Relaxed surfaces of UN2 (Fm-3m)

Miller indices refer to the conventional cell with roughly a = 5.3 Å. A slab's termination, or an adsorbate's site, needn't be the most stable one. Unless it was free, the lattice is the bulk crystal's, which may come from another functional.

A (111) slab (10 N and 5 U atoms), relaxed in r2SCAN:
15
Lattice="3.7221 0 0 -1.861 3.2234 0 0 0 29.0958" pbc="T T F"
N 1.861 1.074 7.735
U 0 0 8.48
N 0 2.149 9.234
N 0 0 10.745
U 0 2.149 11.51
N 1.861 1.074 12.269
N 0 2.149 13.788
U 1.861 1.074 14.548
N 0 0 15.307
N 1.861 1.074 16.827
U 0 0 17.586
N 0 2.149 18.351
N 0 0 19.862
U 0 2.149 20.615
N 1.861 1.074 21.361

A (110) slab (32 N and 16 U atoms), relaxed in r2SCAN:
48
Lattice="3.7221 0 0 0 10.5277 0 0 0 30.3084" pbc="T T F"
N 1.861 1.289 7.818
N 1.861 9.239 7.818
U 0 0 7.953
N 0 3.818 9.512
N 0 6.71 9.512
U 1.861 2.612 9.612
U 1.861 7.916 9.612
N 0 1.267 9.664
N 0 9.26 9.664
N 1.861 3.953 11.327
U 0 5.264 11.251
N 1.861 6.575 11.327
N 1.861 1.32 11.517
N 1.861 9.208 11.517
U 0 0 11.558
N 0 3.941 13.214
N 0 6.587 13.214
U 1.861 2.653 13.296
U 1.861 7.875 13.296
N 0 1.314 13.37
N 0 9.214 13.37
N 1.861 3.95 15.076
U 0 5.264 15.069
N 1.861 6.578 15.076
U 0 0 15.239
N 1.861 1.314 15.232
N 1.861 9.213 15.232
N 0 3.95 16.938
N 0 6.578 16.938
U 1.861 2.611 17.013
U 1.861 7.916 17.013
N 0 1.323 17.094
N 0 9.205 17.094
N 1.861 3.944 18.791
U 0 5.264 18.751
N 1.861 6.584 18.791
N 1.861 1.311 18.981
N 1.861 9.217 18.981
U 0 0 19.057
N 0 3.997 20.644
N 0 6.531 20.644
U 1.861 2.652 20.696
U 1.861 7.876 20.696
N 0 1.446 20.796
N 0 9.082 20.796
U 0 5.264 22.355
N 1.861 3.975 22.49
N 1.861 6.553 22.49
